Relaxed structures from a DFT study of a free-standing (100) film of 6 cation layers cut from antipolar orthorhombic (Pbca) HfO2; indexed on a 10.0 × 5.2 × 5.0 Å cell, with 3 H2O taken up on each face per 26 Å² cell

They can include metastable forms, forms that only their symmetry keeps from distorting, and reference structures, such as a clean host or a free molecule. Many lattices were held, and may come from another functional. Learned potentials proposed many of the starting structures, and made any amorphous part.

A film (12 H, 12 Hf and 30 O atoms), relaxed in r2SCAN+rVV10:
54
Lattice="5.0416 0 0 0 5.2154 0 0 0 33.1" pbc="T T F"
O 3.646 4.259 7.031
H 2.714 4.507 7
H 3.658 3.32 7.308
H 4.791 1.489 8.33
H 2.428 1.016 8.409
O 1.522 0.706 8.615
O 3.997 1.989 8.584
H 4.167 4.632 8.582
H 1.51 2.701 8.826
O 1.829 3.234 9.567
O 4.356 4.575 9.557
Hf 3.754 2.765 10.441
Hf 1.224 5.058 10.401
O 2.531 1.226 11.34
O 0.015 1.374 11.325
O 5.033 3.868 11.809
O 2.516 3.959 11.788
Hf 3.807 0.173 12.717
Hf 1.289 2.436 12.716
O 0.651 0.656 13.653
O 3.176 1.962 13.651
O 0.652 3.26 14.467
O 3.168 4.567 14.463
Hf 3.803 2.791 15.403
Hf 1.282 5.038 15.402
O 5.025 1.247 16.321
O 2.504 1.368 16.32
O 2.528 3.855 16.785
O 0.007 3.976 16.785
Hf 3.75 0.185 17.704
Hf 1.228 2.431 17.703
O 1.863 0.655 18.642
O 4.38 1.963 18.639
O 1.855 3.261 19.455
O 4.38 4.567 19.453
Hf 3.742 2.788 20.39
Hf 1.224 5.05 20.389
O 2.515 1.265 21.318
O 5.039 1.356 21.297
O 5.015 3.849 21.781
O 2.499 3.997 21.766
Hf 3.807 0.166 22.704
Hf 1.276 2.459 22.665
O 0.674 0.649 23.549
O 3.201 1.991 23.539
H 3.521 2.525 24.279
H 0.863 0.592 24.524
O 1.034 3.235 24.522
O 3.507 4.518 24.491
H 2.6 4.208 24.695
H 0.24 3.735 24.776
H 1.374 1.903 25.798
H 2.32 0.715 26.1
O 1.388 0.964 26.074

A film (12 H, 12 Hf and 30 O atoms), relaxed in r2SCAN+rVV10:
54
Lattice="5.0416 0 0 0 5.2154 0 0 0 34.1" pbc="T T F"
H 1.671 3.349 6.985
O 0.969 3.544 7.611
H 1.184 4.44 7.986
H 4.602 2.178 8.526
H 2.358 1.026 8.893
O 1.578 0.48 9.105
O 3.93 1.884 9.157
H 1.569 3.049 9.234
H 4.09 0.001 9.395
O 4.345 4.571 10.078
O 1.743 3.173 10.189
Hf 3.723 2.773 10.958
Hf 1.211 5.063 10.978
O 2.527 1.229 11.872
O 5.032 1.377 11.881
O 5.013 3.866 12.343
O 2.499 3.96 12.35
Hf 3.794 0.174 13.266
Hf 1.268 2.437 13.257
O 0.641 0.65 14.195
O 3.155 1.957 14.198
O 0.632 3.258 15.007
O 3.156 4.566 15.015
Hf 3.786 2.788 15.948
Hf 1.267 5.034 15.948
O 5.009 1.243 16.865
O 2.488 1.364 16.868
O 2.512 3.851 17.332
O 5.033 3.971 17.329
Hf 3.735 0.181 18.249
Hf 1.212 2.427 18.25
O 1.848 0.651 19.19
O 4.365 1.959 19.184
O 1.84 3.258 20.002
O 4.366 4.564 19.999
Hf 3.728 2.783 20.934
Hf 1.211 5.045 20.938
O 5.024 1.353 21.845
O 2.505 1.26 21.858
O 4.999 3.842 22.327
O 2.488 3.99 22.316
Hf 3.795 0.169 23.242
Hf 1.268 2.457 23.219
O 0.702 0.602 24.049
O 3.177 1.969 24.109
H 3.468 2.602 24.786
H 0.831 0.532 25.027
O 3.579 4.483 25.035
O 0.956 3.164 25.085
H 0.158 3.686 25.289
H 2.721 4.439 25.483
H 1.087 1.886 26.286
O 1.146 0.966 26.645
H 0.32 0.819 27.115

A film (12 H, 12 Hf and 30 O atoms), relaxed in r2SCAN+rVV10:
54
Lattice="5.0416 0 0 0 5.2154 0 0 0 34" pbc="T T F"
H 4.724 4.393 6.986
O 3.892 4.246 7.447
H 3.943 3.326 7.804
H 2.305 0.795 8.628
H 4.856 1.526 8.81
O 4.058 2.048 9.011
O 1.44 0.731 9.062
H 4.19 4.679 9.066
H 1.546 2.621 9.307
O 1.839 3.246 9.99
O 4.316 4.612 10.045
Hf 3.749 2.759 10.877
Hf 1.222 5.047 10.854
O 2.528 1.226 11.781
O 0.017 1.374 11.77
O 2.513 3.956 12.239
O 5.035 3.864 12.251
Hf 3.805 0.171 13.159
Hf 1.288 2.433 13.163
O 0.65 0.652 14.097
O 3.175 1.958 14.096
O 0.65 3.257 14.912
O 3.168 4.565 14.907
Hf 3.803 2.79 15.848
Hf 1.281 5.035 15.847
O 5.024 1.244 16.766
O 2.503 1.365 16.765
O 2.527 3.853 17.23
O 0.006 3.974 17.23
Hf 3.749 0.183 18.149
Hf 1.227 2.429 18.148
O 1.862 0.653 19.088
O 4.379 1.962 19.082
O 1.854 3.261 19.9
O 4.379 4.567 19.899
Hf 3.741 2.786 20.832
Hf 1.224 5.047 20.836
O 5.036 1.355 21.744
O 2.517 1.262 21.756
O 5.011 3.844 22.226
O 2.501 3.992 22.215
Hf 3.808 0.173 23.14
Hf 1.281 2.459 23.118
O 0.715 0.604 23.947
O 3.188 1.969 24.01
H 3.481 2.613 24.677
H 0.843 0.534 24.925
O 3.591 4.48 24.931
O 0.968 3.166 24.984
H 0.17 3.688 25.188
H 2.735 4.442 25.382
H 1.1 1.887 26.185
O 1.158 0.968 26.544
H 0.332 0.821 27.014
